Relaxed surfaces of MgInPt4 (I4/mmm)

Miller indices refer to the conventional cell with roughly a = 4.1 Å, c = 22.4 Å. A slab's termination, or an adsorbate's site, needn't be the most stable one. Unless it was free, the lattice is the bulk crystal's, which may come from another functional.

A (001) slab (2 In, 2 Mg and 8 Pt atoms), relaxed in PBEsol:
12
Lattice="4.0596 0 0 0 4.0596 0 0 0 25.8577" pbc="T T F"
In 0 0 7.366
Pt 2.03 0 9.209
Pt 0 2.03 9.209
Mg 0 0 11.075
Pt 2.03 2.03 11.066
Pt 2.03 0 12.929
Pt 0 2.03 12.929
Mg 0 0 14.783
Pt 2.03 2.03 14.791
Pt 2.03 0 16.649
Pt 0 2.03 16.649
In 0 0 18.491

A (001) slab (2 In, 2 Mg and 8 Pt atoms), relaxed in PBEsol with the first 4 atoms held:
12
Lattice="4.0596 0 0 0 4.0596 0 0 0 23.8808" pbc="T T F"
Pt 2.03 0 10.952
Pt 0 2.03 10.952
Mg 0 0 12.809
Pt 2.03 2.03 12.805
Pt 2.03 0 7.313
Pt 0 2.03 7.313
Mg 0 0 9.081
Pt 2.03 2.03 9.116
Pt 2.03 0 14.712
Pt 0 2.03 14.712
In 0 0 16.666
In 2.03 2.03 16.863
